Relaxed structures from a DFT study of these cases:
- MoCl5 adsorbed on a full inhibitor layer of acetic acid (bound by AcOH → C2H3O2* + ½ H2; 5.6 per nm²) on bare TiN(100)
- the reaction [C2H3O2]* + MoCl5 → Cl* + [C2H3O2]MoCl4* at a full inhibitor layer of acetic acid (bound by AcOH → C2H3O2* + ½ H2; 5.6 per nm²) on bare TiN(100)
- the reaction MoCl5 → MoCl4* + Cl* at a full inhibitor layer of acetic acid (bound by AcOH → C2H3O2* + ½ H2; 5.6 per nm²) on bare TiN(100)
- MoCl5 adsorbed on a full inhibitor layer of acetic acid (bound by AcOH → C2H3O2* + ½ H2; 5.6 per nm²), less one molecule per cell, on bare TiN(100)

They can include metastable forms and reference structures, such as a clean host or a free molecule. Learned potentials proposed many of the starting structures, and made any amorphous part.

A slab (C20Cl5H30MoN80O20Ti80, net moment 2 μB), relaxed in r2SCAN+rVV10 with the first 80 atoms held:
236
Lattice="13.3585 0 0 0 13.3585 0 0 0 27.5" pbc="T T F"
N 0 0 6
N 6.679 0 6
Ti 4.676 0.668 6
Ti 11.355 0.668 6
N 2.672 1.336 6
N 9.351 1.336 6
Ti 0.668 2.004 6
Ti 7.347 2.004 6
N 5.343 2.672 6
N 12.023 2.672 6
Ti 3.34 3.34 6
Ti 10.019 3.34 6
N 1.336 4.008 6
N 8.015 4.008 6
Ti 6.011 4.676 6
Ti 12.691 4.676 6
N 4.008 5.343 6
N 10.687 5.343 6
Ti 2.004 6.011 6
Ti 8.683 6.011 6
N 0 6.679 6
N 6.679 6.679 6
Ti 4.676 7.347 6
Ti 11.355 7.347 6
N 2.672 8.015 6
N 9.351 8.015 6
Ti 0.668 8.683 6
Ti 7.347 8.683 6
N 5.343 9.351 6
N 12.023 9.351 6
Ti 3.34 10.019 6
Ti 10.019 10.019 6
N 1.336 10.687 6
N 8.015 10.687 6
Ti 6.011 11.355 6
Ti 12.691 11.355 6
N 4.008 12.023 6
N 10.687 12.023 6
Ti 2.004 12.691 6
Ti 8.683 12.691 6
Ti 0 0 8.112
Ti 6.679 0 8.112
N 4.676 0.668 8.112
N 11.355 0.668 8.112
Ti 2.672 1.336 8.112
Ti 9.351 1.336 8.112
N 0.668 2.004 8.112
N 7.347 2.004 8.112
Ti 5.343 2.672 8.112
Ti 12.023 2.672 8.112
N 3.34 3.34 8.112
N 10.019 3.34 8.112
Ti 1.336 4.008 8.112
Ti 8.015 4.008 8.112
N 6.011 4.676 8.112
N 12.691 4.676 8.112
Ti 4.008 5.343 8.112
Ti 10.687 5.343 8.112
N 2.004 6.011 8.112
N 8.683 6.011 8.112
Ti 0 6.679 8.112
Ti 6.679 6.679 8.112
N 4.676 7.347 8.112
N 11.355 7.347 8.112
Ti 2.672 8.015 8.112
Ti 9.351 8.015 8.112
N 0.668 8.683 8.112
N 7.347 8.683 8.112
Ti 5.343 9.351 8.112
Ti 12.023 9.351 8.112
N 3.34 10.019 8.112
N 10.019 10.019 8.112
Ti 1.336 10.687 8.112
Ti 8.015 10.687 8.112
N 6.011 11.355 8.112
N 12.691 11.355 8.112
Ti 4.008 12.023 8.112
Ti 10.687 12.023 8.112
N 2.004 12.691 8.112
N 8.683 12.691 8.112
N 0.002 0.001 10.25
Ti 4.677 0.672 10.222
Ti 11.352 0.664 10.222
Ti 0.661 2.008 10.22
Ti 7.358 1.994 10.221
Ti 3.341 3.347 10.22
Ti 10.022 3.341 10.227
Ti 6.012 4.676 10.208
Ti 12.689 4.674 10.234
Ti 2.001 6.012 10.229
Ti 8.683 6.005 10.221
Ti 11.363 7.345 10.222
Ti 4.664 7.359 10.225
Ti 0.671 8.691 10.228
Ti 7.346 8.677 10.223
Ti 3.338 10.023 10.235
Ti 10.013 10.011 10.218
Ti 6.009 11.353 10.22
Ti 12.692 11.353 10.217
Ti 2.013 12.696 10.219
Ti 8.682 12.686 10.227
N 2.672 1.343 10.254
N 9.355 1.332 10.26
N 5.348 2.671 10.25
N 12.02 2.672 10.261
N 1.334 4.008 10.261
N 8.016 4.002 10.253
N 4.007 5.349 10.255
N 10.688 5.344 10.261
N 0.002 6.68 10.262
N 6.674 6.68 10.252
N 2.666 8.02 10.269
N 9.352 8.007 10.256
N 5.341 9.353 10.263
N 12.022 9.351 10.258
N 1.34 10.692 10.265
N 8.013 10.684 10.255
N 4.009 12.024 10.261
N 10.684 12.018 10.255
N 6.681 13.356 10.257
N 6.012 4.675 12.234
N 6.012 11.355 12.242
N 12.689 11.357 12.24
N 11.366 0.634 12.285
N 4.668 0.706 12.281
N 0.643 1.994 12.284
N 7.366 1.97 12.282
N 3.372 3.358 12.29
N 10.005 3.363 12.293
N 2.016 5.981 12.28
N 8.652 5.992 12.293
N 4.657 7.379 12.284
N 11.381 7.36 12.287
N 7.359 8.643 12.28
N 0.654 8.722 12.299
N 9.988 9.996 12.273
N 2.036 12.718 12.276
Ti 13.353 0.004 12.361
Ti 9.358 1.318 12.381
Ti 2.681 1.355 12.368
Ti 5.352 2.678 12.359
Ti 12.014 2.674 12.383
Ti 1.337 3.999 12.38
Ti 8.012 4.003 12.365
N 12.688 4.672 12.356
Ti 4.014 5.346 12.368
Ti 10.683 5.343 12.384
Ti 6.673 6.67 12.365
Ti 13.353 6.679 12.386
Ti 2.659 8.035 12.406
Ti 9.343 7.992 12.374
Ti 5.341 9.354 12.391
Ti 12.024 9.359 12.381
N 3.339 10.028 12.377
Ti 1.338 10.71 12.4
Ti 8.017 10.676 12.372
Ti 4.012 12.039 12.387
Ti 10.682 12.009 12.375
N 8.682 12.68 12.355
Ti 6.686 13.354 12.38
O 0.166 13.099 14.335
O 9.695 1.473 14.376
O 2.543 1.67 14.371
O 11.702 2.475 14.373
O 5.691 2.804 14.367
O 1.529 3.671 14.377
O 7.702 3.8 14.362
O 4.336 5.53 14.368
O 10.536 5.685 14.372
O 6.337 6.54 14.362
O 0.321 6.784 14.355
O 2.343 7.739 14.373
O 9.521 7.685 14.38
O 5.737 9.469 14.369
O 11.804 9.66 14.361
O 7.746 10.456 14.35
O 1.179 11.105 14.368
O 10.81 11.666 14.361
O 4.316 12.266 14.366
O 6.341 13.222 14.367
C 6.736 3.224 14.947
C 1.406 7.098 14.94
C 6.794 9.865 14.949
C 0.727 12.137 14.95
C 10.709 1.956 14.964
C 2.049 2.676 14.964
C 5.301 6.108 14.954
C 10.097 6.716 14.964
C 11.228 10.626 14.953
C 5.3 12.803 14.962
H 2.152 5.663 16.225
C 1.608 6.606 16.329
C 6.863 2.997 16.42
C 5.203 6.325 16.429
C 10.319 6.813 16.439
C 6.951 9.595 16.405
C 11.01 10.511 16.423
C 0.868 12.246 16.426
C 5.215 12.956 16.443
C 10.717 1.932 16.459
C 2.119 2.707 16.458
H 7.372 8.589 16.492
H 7.442 2.078 16.55
H 4.725 7.298 16.582
H 11.27 7.333 16.593
Cl 3.285 9.798 16.639
H 10.144 9.858 16.565
H 1.919 12.454 16.642
H 4.496 0.394 16.654
H 3.06 3.191 16.736
H 10.271 1.007 16.821
H 11.726 2.059 16.843
H 10.101 2.762 16.813
H 0.657 6.416 16.819
H 0.25 13.052 16.815
H 2.121 1.7 16.868
H 5.89 2.858 16.886
H 1.302 3.297 16.869
H 7.412 3.811 16.89
H 4.58 5.569 16.901
H 10.4 5.824 16.882
H 6.19 6.361 16.885
H 2.204 7.299 16.911
H 9.536 7.397 16.918
H 5.994 9.61 16.923
H 11.865 10.042 16.911
H 7.643 10.302 16.857
H 0.637 11.297 16.913
H 10.789 11.481 16.861
H 4.834 12.043 16.903
H 6.18 13.22 16.868
Cl 0.527 9.166 18.372
Mo 2.82 9.793 18.863
Cl 5.06 10.433 19.338
Cl 2.051 11.707 19.808
Cl 3.096 7.822 19.945

A slab (C20Cl5H30MoN80O20Ti80, net moment 2.5 μB), relaxed in r2SCAN+rVV10 with the first 80 atoms held:
236
Lattice="13.3585 0 0 0 13.3585 0 0 0 27.5" pbc="T T F"
N 0 0 6
N 6.679 0 6
Ti 4.676 0.668 6
Ti 11.355 0.668 6
N 2.672 1.336 6
N 9.351 1.336 6
Ti 0.668 2.004 6
Ti 7.347 2.004 6
N 5.343 2.672 6
N 12.023 2.672 6
Ti 3.34 3.34 6
Ti 10.019 3.34 6
N 1.336 4.008 6
N 8.015 4.008 6
Ti 6.011 4.676 6
Ti 12.691 4.676 6
N 4.008 5.343 6
N 10.687 5.343 6
Ti 2.004 6.011 6
Ti 8.683 6.011 6
N 0 6.679 6
N 6.679 6.679 6
Ti 4.676 7.347 6
Ti 11.355 7.347 6
N 2.672 8.015 6
N 9.351 8.015 6
Ti 0.668 8.683 6
Ti 7.347 8.683 6
N 5.343 9.351 6
N 12.023 9.351 6
Ti 3.34 10.019 6
Ti 10.019 10.019 6
N 1.336 10.687 6
N 8.015 10.687 6
Ti 6.011 11.355 6
Ti 12.691 11.355 6
N 4.008 12.023 6
N 10.687 12.023 6
Ti 2.004 12.691 6
Ti 8.683 12.691 6
Ti 0 0 8.112
Ti 6.679 0 8.112
N 4.676 0.668 8.112
N 11.355 0.668 8.112
Ti 2.672 1.336 8.112
Ti 9.351 1.336 8.112
N 0.668 2.004 8.112
N 7.347 2.004 8.112
Ti 5.343 2.672 8.112
Ti 12.023 2.672 8.112
N 3.34 3.34 8.112
N 10.019 3.34 8.112
Ti 1.336 4.008 8.112
Ti 8.015 4.008 8.112
N 6.011 4.676 8.112
N 12.691 4.676 8.112
Ti 4.008 5.343 8.112
Ti 10.687 5.343 8.112
N 2.004 6.011 8.112
N 8.683 6.011 8.112
Ti 0 6.679 8.112
Ti 6.679 6.679 8.112
N 4.676 7.347 8.112
N 11.355 7.347 8.112
Ti 2.672 8.015 8.112
Ti 9.351 8.015 8.112
N 0.668 8.683 8.112
N 7.347 8.683 8.112
Ti 5.343 9.351 8.112
Ti 12.023 9.351 8.112
N 3.34 10.019 8.112
N 10.019 10.019 8.112
Ti 1.336 10.687 8.112
Ti 8.015 10.687 8.112
N 6.011 11.355 8.112
N 12.691 11.355 8.112
Ti 4.008 12.023 8.112
Ti 10.687 12.023 8.112
N 2.004 12.691 8.112
N 8.683 12.691 8.112
Ti 4.701 0.668 10.231
Ti 11.318 0.672 10.245
Ti 0.662 2.002 10.218
N 12.023 2.672 10.245
Ti 3.342 3.342 10.219
Ti 10.013 3.316 10.235
Ti 6.018 4.668 10.212
Ti 12.692 4.679 10.233
N 4.011 5.347 10.25
Ti 2.003 6.014 10.222
Ti 8.686 6.006 10.218
N 6.675 6.676 10.249
Ti 11.36 7.344 10.221
Ti 4.667 7.356 10.22
Ti 0.666 8.689 10.222
Ti 7.339 8.674 10.219
Ti 3.341 10.023 10.228
Ti 10.006 10.014 10.223
Ti 6.024 11.39 10.24
Ti 12.689 11.361 10.214
N 4.007 12.027 10.24
Ti 2.006 12.704 10.215
Ti 8.671 12.711 10.247
N 6.681 -0.001 10.257
N 13.345 0.005 10.259
N 2.68 1.342 10.258
N 9.354 1.332 10.26
Ti 7.375 1.956 10.26
N 5.357 2.668 10.259
N 1.338 4.008 10.256
N 8.016 3.993 10.259
N 10.687 5.334 10.263
N 0.003 6.681 10.258
N 2.668 8.022 10.256
N 9.35 8.008 10.253
N 5.344 9.366 10.267
N 12.017 9.352 10.252
N 1.335 10.694 10.252
N 8.01 10.683 10.254
N 10.68 12.019 10.257
N 6.012 4.677 12.232
N 12.678 11.359 12.236
N 8.697 12.636 12.245
N 4.695 0.687 12.308
N 0.665 1.992 12.277
N 7.377 1.953 12.281
N 10.01 3.335 12.307
N 3.383 3.355 12.285
N 12.705 4.694 12.337
N 2.02 5.993 12.285
N 8.653 5.984 12.287
N 4.66 7.386 12.289
N 11.376 7.352 12.294
N 7.349 8.649 12.279
N 0.653 8.718 12.289
N 3.33 10.022 12.338
N 9.985 9.989 12.282
N 6.019 11.416 12.296
Ti 3.986 12.033 12.338
N 2.005 12.718 12.268
N 11.308 0.664 12.368
Ti 2.66 1.36 12.372
Ti 5.344 2.675 12.365
Ti 12.045 2.674 12.351
Ti 1.354 4.013 12.37
Ti 8.015 4.014 12.361
Ti 4.021 5.356 12.358
Ti 10.7 5.357 12.374
Ti 0.01 6.68 12.38
Ti 6.669 6.676 12.358
Ti 2.659 8.04 12.374
Ti 9.343 7.983 12.364
Ti 5.33 9.345 12.378
Ti 12.014 9.351 12.362
Ti 1.322 10.701 12.365
Ti 8.011 10.656 12.362
Ti 10.681 12.005 12.372
Ti 0.017 13.354 12.37
Ti 9.402 1.371 12.83
Ti 6.656 13.337 12.804
O 7.685 3.841 14.347
O 2.544 1.69 14.384
O 12.177 2.735 14.361
O 5.689 2.821 14.359
O 1.589 3.722 14.364
O 4.323 5.554 14.37
O 10.483 5.638 14.379
O 6.329 6.56 14.37
O 0.328 6.866 14.379
O 9.452 7.634 14.385
O 2.337 7.869 14.38
O 5.673 9.537 14.38
O 11.78 9.619 14.372
O 7.722 10.449 14.365
O 1.113 11.007 14.364
O 10.789 11.629 14.364
O 3.818 12.052 14.358
O 0.169 13.043 14.366
O 5.723 13.161 14.626
Cl 8.243 0.309 14.686
O 10.062 2.12 14.656
C 6.708 3.297 14.944
C 5.28 6.147 14.948
C 11.144 10.558 14.939
C 2.086 2.725 14.96
C 9.915 6.608 14.965
C 1.334 7.365 14.964
C 6.703 9.991 14.96
C 0.644 12.023 14.95
C 11.155 2.568 15.085
C 4.655 12.662 15.073
C 6.787 3.185 16.428
C 5.145 6.417 16.415
H 9.853 9.738 16.352
C 10.745 10.369 16.368
C 0.639 12.041 16.449
C 2.176 2.783 16.453
C 11.268 2.899 16.541
C 9.806 6.526 16.457
C 1.345 7.328 16.461
H 4.666 7.396 16.509
C 6.732 9.981 16.458
C 4.388 12.825 16.535
H 7.36 2.275 16.64
H 3.933 0.449 16.68
H 3.207 3.025 16.726
H 11.749 3.871 16.651
H 1.513 3.548 16.849
H 9.516 5.518 16.751
H 1.693 6.337 16.766
H 9.1 7.259 16.839
H 0.336 7.462 16.848
H 7.28 9.089 16.776
H 7.262 10.856 16.832
H 10.489 11.318 16.834
H 13.021 12.363 16.809
H 1.369 12.781 16.783
H 1.943 1.813 16.89
H 5.8 3.081 16.873
H 7.33 4.025 16.856
H 4.509 5.675 16.894
H 6.12 6.465 16.896
H 10.792 6.722 16.886
H 2.023 8.077 16.863
H 11.521 9.843 16.923
H 5.725 9.93 16.865
H 0.903 11.067 16.854
H 3.7 12.06 16.89
H 11.913 2.154 17.013
H 10.295 2.883 17.027
H 5.319 12.814 17.099
Cl 7.872 13.355 18.347
Cl 4.666 1.893 19.263
Cl 8.428 3.136 19.669
Mo 6.866 1.458 19.785
Cl 6.588 0.537 21.83

A slab (C20Cl5H30MoN80O20Ti80, net moment 2.5 μB), relaxed in r2SCAN+rVV10 with the first 80 atoms held:
236
Lattice="13.3585 0 0 0 13.3585 0 0 0 27.5" pbc="T T F"
N 0 0 6
N 6.679 0 6
Ti 4.676 0.668 6
Ti 11.355 0.668 6
N 2.672 1.336 6
N 9.351 1.336 6
Ti 0.668 2.004 6
Ti 7.347 2.004 6
N 5.343 2.672 6
N 12.023 2.672 6
Ti 3.34 3.34 6
Ti 10.019 3.34 6
N 1.336 4.008 6
N 8.015 4.008 6
Ti 6.011 4.676 6
Ti 12.691 4.676 6
N 4.008 5.343 6
N 10.687 5.343 6
Ti 2.004 6.011 6
Ti 8.683 6.011 6
N 0 6.679 6
N 6.679 6.679 6
Ti 4.676 7.347 6
Ti 11.355 7.347 6
N 2.672 8.015 6
N 9.351 8.015 6
Ti 0.668 8.683 6
Ti 7.347 8.683 6
N 5.343 9.351 6
N 12.023 9.351 6
Ti 3.34 10.019 6
Ti 10.019 10.019 6
N 1.336 10.687 6
N 8.015 10.687 6
Ti 6.011 11.355 6
Ti 12.691 11.355 6
N 4.008 12.023 6
N 10.687 12.023 6
Ti 2.004 12.691 6
Ti 8.683 12.691 6
Ti 0 0 8.112
Ti 6.679 0 8.112
N 4.676 0.668 8.112
N 11.355 0.668 8.112
Ti 2.672 1.336 8.112
Ti 9.351 1.336 8.112
N 0.668 2.004 8.112
N 7.347 2.004 8.112
Ti 5.343 2.672 8.112
Ti 12.023 2.672 8.112
N 3.34 3.34 8.112
N 10.019 3.34 8.112
Ti 1.336 4.008 8.112
Ti 8.015 4.008 8.112
N 6.011 4.676 8.112
N 12.691 4.676 8.112
Ti 4.008 5.343 8.112
Ti 10.687 5.343 8.112
N 2.004 6.011 8.112
N 8.683 6.011 8.112
Ti 0 6.679 8.112
Ti 6.679 6.679 8.112
N 4.676 7.347 8.112
N 11.355 7.347 8.112
Ti 2.672 8.015 8.112
Ti 9.351 8.015 8.112
N 0.668 8.683 8.112
N 7.347 8.683 8.112
Ti 5.343 9.351 8.112
Ti 12.023 9.351 8.112
N 3.34 10.019 8.112
N 10.019 10.019 8.112
Ti 1.336 10.687 8.112
Ti 8.015 10.687 8.112
N 6.011 11.355 8.112
N 12.691 11.355 8.112
Ti 4.008 12.023 8.112
Ti 10.687 12.023 8.112
N 2.004 12.691 8.112
N 8.683 12.691 8.112
Ti 4.701 0.667 10.232
Ti 11.318 0.672 10.244
Ti 0.662 2.002 10.217
N 12.023 2.672 10.243
Ti 3.343 3.342 10.218
Ti 10.012 3.317 10.236
Ti 6.018 4.668 10.213
Ti 12.692 4.68 10.232
N 4.011 5.347 10.249
Ti 2.004 6.014 10.222
Ti 8.686 6.005 10.22
N 6.675 6.676 10.25
Ti 11.359 7.344 10.221
Ti 4.668 7.356 10.22
Ti 0.665 8.689 10.221
Ti 7.339 8.674 10.219
Ti 3.341 10.023 10.228
Ti 10.006 10.014 10.223
Ti 6.024 11.389 10.24
Ti 12.689 11.362 10.213
N 4.008 12.027 10.239
Ti 2.006 12.703 10.215
Ti 8.671 12.711 10.248
N 6.681 -0.001 10.257
N 13.346 0.005 10.26
N 2.68 1.342 10.258
N 9.354 1.332 10.26
Ti 7.375 1.957 10.259
N 5.357 2.668 10.259
N 1.338 4.008 10.255
N 8.015 3.993 10.262
N 10.686 5.334 10.263
N 0.002 6.681 10.258
N 2.668 8.021 10.255
N 9.35 8.008 10.254
N 5.344 9.365 10.267
N 12.017 9.352 10.253
N 1.335 10.693 10.251
N 8.01 10.683 10.254
N 10.68 12.019 10.257
N 6.012 4.676 12.235
N 12.679 11.359 12.235
N 8.696 12.637 12.246
N 4.695 0.686 12.309
N 0.666 1.991 12.275
N 7.378 1.954 12.282
Ti 12.048 2.671 12.346
N 10.01 3.335 12.308
N 3.382 3.354 12.285
N 12.705 4.695 12.332
N 2.02 5.994 12.286
N 8.653 5.984 12.29
N 4.659 7.386 12.289
N 11.376 7.353 12.293
N 7.349 8.649 12.28
N 0.652 8.718 12.286
N 3.331 10.021 12.335
N 9.986 9.989 12.281
N 6.02 11.415 12.297
Ti 3.988 12.033 12.336
N 2.006 12.717 12.267
N 11.31 0.664 12.366
Ti 2.66 1.361 12.371
Ti 5.343 2.673 12.367
Ti 1.355 4.015 12.366
Ti 8.011 4.011 12.369
Ti 4.021 5.354 12.357
Ti 10.698 5.356 12.375
Ti 0.01 6.68 12.38
Ti 6.669 6.674 12.359
Ti 2.66 8.037 12.373
Ti 9.344 7.984 12.366
Ti 5.33 9.346 12.378
Ti 12.013 9.353 12.366
Ti 1.323 10.7 12.364
Ti 8.01 10.657 12.362
Ti 10.681 12.006 12.373
Ti 0.018 13.352 12.374
Ti 9.403 1.374 12.833
Ti 6.661 13.34 12.804
O 12.182 2.738 14.349
O 2.527 1.686 14.385
O 5.679 2.811 14.358
O 1.572 3.718 14.362
O 7.673 3.831 14.366
O 4.32 5.556 14.367
O 10.493 5.643 14.377
O 6.326 6.561 14.372
O 0.321 6.88 14.376
O 9.462 7.638 14.386
O 2.33 7.883 14.38
O 5.677 9.529 14.381
O 11.782 9.627 14.373
O 7.726 10.443 14.364
O 1.116 11 14.358
O 10.79 11.635 14.359
O 3.821 12.046 14.354
O 0.177 13.036 14.366
O 5.725 13.156 14.638
Cl 8.243 0.319 14.685
O 10.067 2.131 14.659
C 5.273 6.155 14.946
C 11.149 10.568 14.94
C 2.035 2.707 14.958
C 6.693 3.284 14.955
C 9.935 6.617 14.966
C 1.312 7.408 14.962
C 6.717 9.964 14.96
C 0.648 12.013 14.95
C 11.156 2.601 15.075
C 4.657 12.652 15.075
C 6.739 3.162 16.442
C 5.127 6.442 16.409
H 9.802 9.86 16.357
C 10.756 10.396 16.372
C 0.639 12.021 16.446
C 1.996 2.701 16.456
C 11.261 2.988 16.514
C 9.82 6.526 16.457
C 1.268 7.455 16.459
H 4.729 7.458 16.487
C 6.773 9.889 16.454
C 4.368 12.796 16.537
H 11.944 3.829 16.62
H 3.731 0.317 16.656
H 7.122 2.163 16.675
H 9.152 5.696 16.698
H 7.264 8.948 16.718
H 1.37 1.87 16.787
H 3.001 2.539 16.847
H 1.59 3.634 16.836
H 1.394 6.439 16.84
H 0.287 7.806 16.781
H 0.89 11.04 16.844
H 13.026 12.354 16.812
H 1.378 12.748 16.79
H 5.739 3.244 16.866
H 10.281 3.223 16.924
H 7.414 3.891 16.882
H 4.422 5.756 16.874
H 10.794 6.287 16.885
H 6.092 6.415 16.91
H 9.433 7.447 16.884
H 2.055 8.093 16.854
H 11.482 9.789 16.91
H 5.772 9.882 16.88
H 7.364 10.71 16.856
H 10.598 11.357 16.858
H 3.818 11.929 16.899
H 11.669 2.138 17.068
H 5.284 12.95 17.103
Cl 7.971 13.133 18.24
Cl 11.463 13.329 18.92
Mo 9.443 0.908 19.549
Cl 8.827 3.13 19.474
Cl 9.138 0.348 21.711

A slab (C20Cl5H30MoN80O20Ti80, net moment 2 μB), relaxed in r2SCAN+rVV10 with the first 80 atoms held:
236
Lattice="13.3585 0 0 0 13.3585 0 0 0 27.5" pbc="T T F"
N 0 0 6
N 6.679 0 6
Ti 4.676 0.668 6
Ti 11.355 0.668 6
N 2.672 1.336 6
N 9.351 1.336 6
Ti 0.668 2.004 6
Ti 7.347 2.004 6
N 5.343 2.672 6
N 12.023 2.672 6
Ti 3.34 3.34 6
Ti 10.019 3.34 6
N 1.336 4.008 6
N 8.015 4.008 6
Ti 6.011 4.676 6
Ti 12.691 4.676 6
N 4.008 5.343 6
N 10.687 5.343 6
Ti 2.004 6.011 6
Ti 8.683 6.011 6
N 0 6.679 6
N 6.679 6.679 6
Ti 4.676 7.347 6
Ti 11.355 7.347 6
N 2.672 8.015 6
N 9.351 8.015 6
Ti 0.668 8.683 6
Ti 7.347 8.683 6
N 5.343 9.351 6
N 12.023 9.351 6
Ti 3.34 10.019 6
Ti 10.019 10.019 6
N 1.336 10.687 6
N 8.015 10.687 6
Ti 6.011 11.355 6
Ti 12.691 11.355 6
N 4.008 12.023 6
N 10.687 12.023 6
Ti 2.004 12.691 6
Ti 8.683 12.691 6
Ti 0 0 8.112
Ti 6.679 0 8.112
N 4.676 0.668 8.112
N 11.355 0.668 8.112
Ti 2.672 1.336 8.112
Ti 9.351 1.336 8.112
N 0.668 2.004 8.112
N 7.347 2.004 8.112
Ti 5.343 2.672 8.112
Ti 12.023 2.672 8.112
N 3.34 3.34 8.112
N 10.019 3.34 8.112
Ti 1.336 4.008 8.112
Ti 8.015 4.008 8.112
N 6.011 4.676 8.112
N 12.691 4.676 8.112
Ti 4.008 5.343 8.112
Ti 10.687 5.343 8.112
N 2.004 6.011 8.112
N 8.683 6.011 8.112
Ti 0 6.679 8.112
Ti 6.679 6.679 8.112
N 4.676 7.347 8.112
N 11.355 7.347 8.112
Ti 2.672 8.015 8.112
Ti 9.351 8.015 8.112
N 0.668 8.683 8.112
N 7.347 8.683 8.112
Ti 5.343 9.351 8.112
Ti 12.023 9.351 8.112
N 3.34 10.019 8.112
N 10.019 10.019 8.112
Ti 1.336 10.687 8.112
Ti 8.015 10.687 8.112
N 6.011 11.355 8.112
N 12.691 11.355 8.112
Ti 4.008 12.023 8.112
Ti 10.687 12.023 8.112
N 2.004 12.691 8.112
N 8.683 12.691 8.112
N 0.006 0.002 10.247
Ti 4.684 0.661 10.23
Ti 11.352 0.665 10.217
Ti 0.664 2.008 10.22
Ti 7.349 1.985 10.223
Ti 3.345 3.339 10.222
Ti 10.021 3.342 10.221
Ti 6.012 4.675 10.207
Ti 12.691 4.675 10.234
Ti 2.001 6.01 10.223
Ti 8.682 6.007 10.216
N 6.673 6.679 10.249
Ti 11.361 7.343 10.22
Ti 4.664 7.359 10.224
Ti 0.668 8.689 10.229
Ti 7.341 8.679 10.22
Ti 3.341 10.03 10.243
Ti 10.014 10.01 10.214
Ti 5.999 11.372 10.237
Ti 12.694 11.355 10.21
Ti 2.026 12.697 10.23
Ti 8.675 12.688 10.222
N 2.676 1.342 10.263
N 9.355 1.333 10.258
N 5.347 2.668 10.258
N 12.021 2.673 10.258
N 1.337 4.008 10.256
N 8.015 4 10.253
N 4.007 5.348 10.252
N 10.688 5.343 10.256
N 0.001 6.68 10.257
N 2.666 8.023 10.262
N 9.35 8.007 10.253
N 12.021 9.35 10.252
N 5.342 9.358 10.266
N 1.339 10.693 10.261
N 8.009 10.684 10.254
N 4.008 12.025 10.285
N 10.683 12.018 10.252
N 6.681 13.356 10.265
N 6.013 4.679 12.231
N 12.68 11.358 12.233
Ti 13.353 0.011 12.346
N 11.367 0.636 12.281
N 4.68 0.688 12.327
N 0.644 1.997 12.282
N 7.369 1.982 12.266
N 3.374 3.357 12.29
N 10.008 3.362 12.287
N 2.014 5.988 12.281
N 8.651 5.99 12.287
N 4.658 7.379 12.287
N 11.375 7.357 12.287
N 7.356 8.641 12.27
N 0.649 8.717 12.302
N 9.991 9.994 12.27
N 6.008 11.372 12.282
N 2.025 12.717 12.287
N 8.702 12.675 12.312
Ti 9.372 1.325 12.377
Ti 2.681 1.356 12.387
Ti 5.354 2.681 12.377
Ti 12.019 2.678 12.378
Ti 1.337 4.007 12.373
Ti 8.016 4.007 12.367
N 12.69 4.675 12.359
Ti 4.013 5.349 12.36
Ti 10.686 5.345 12.372
Ti 6.667 6.669 12.358
Ti 13.357 6.68 12.372
Ti 2.652 8.022 12.376
Ti 9.342 7.986 12.364
Ti 5.347 9.354 12.382
Ti 12.015 9.354 12.363
N 3.332 10.019 12.369
Ti 1.32 10.71 12.372
Ti 8.027 10.672 12.358
Ti 10.691 12.006 12.366
Ti 6.697 -0.001 12.495
Ti 3.999 12.034 12.497
O 7.821 10.377 14.336
O 0.114 13.105 14.34
O 9.726 1.487 14.362
O 2.501 1.696 14.369
O 11.732 2.488 14.375
O 5.675 2.891 14.36
O 1.526 3.717 14.367
O 7.72 3.806 14.359
O 4.315 5.549 14.365
O 10.507 5.655 14.369
O 6.331 6.535 14.372
O 0.3 6.819 14.379
O 9.484 7.655 14.388
O 2.326 7.779 14.375
O 5.773 9.472 14.379
O 11.774 9.634 14.369
O 1.053 11.071 14.374
O 10.789 11.648 14.365
O 3.97 12.066 14.452
Cl 6.83 13.347 14.746
C 6.725 3.279 14.949
C 6.848 9.843 14.94
C 11.155 10.581 14.94
C 0.556 12.084 14.945
C 10.735 1.964 14.956
C 2.032 2.716 14.957
C 5.286 6.112 14.95
C 10.009 6.655 14.962
C 1.332 7.257 14.962
H 3.071 9.789 14.995
C 3.966 11.618 15.65
C 3.406 10.258 15.907
C 2.086 2.729 16.448
C 6.821 3.09 16.427
C 5.174 6.315 16.43
H 4.163 9.642 16.383
C 7.02 9.614 16.407
H 9.888 9.805 16.401
C 10.8 10.407 16.383
C 0.494 12.108 16.44
C 10.73 1.93 16.452
C 10.087 6.664 16.459
C 1.409 7.112 16.45
H 7.742 8.803 16.519
H 7.388 2.17 16.592
H 4.585 7.224 16.588
H 2.579 10.346 16.612
O 4.406 12.315 16.596
H 1.984 6.205 16.657
H 10.994 7.207 16.737
H 10.197 1.049 16.805
H 1.519 1.881 16.833
H 11.744 1.971 16.842
H 3.117 2.576 16.767
H 10.188 2.811 16.806
H 1.689 3.658 16.848
H 10.163 5.65 16.843
H 0.443 11.102 16.85
H 1.405 12.585 16.815
H 13.006 12.707 16.771
H 5.839 2.955 16.874
H 7.361 3.917 16.888
H 4.64 5.487 16.893
H 6.152 6.453 16.884
H 0.418 6.998 16.881
H 9.236 7.183 16.894
H 1.939 7.953 16.894
H 6.093 9.33 16.894
H 11.577 9.858 16.912
H 7.431 10.509 16.874
H 10.592 11.362 16.857
Cl 6.808 13.13 18.171
Mo 4.747 12.381 18.742
Cl 2.867 0.299 18.79
Cl 4.484 10.147 19.024
Cl 5.143 12.709 20.992
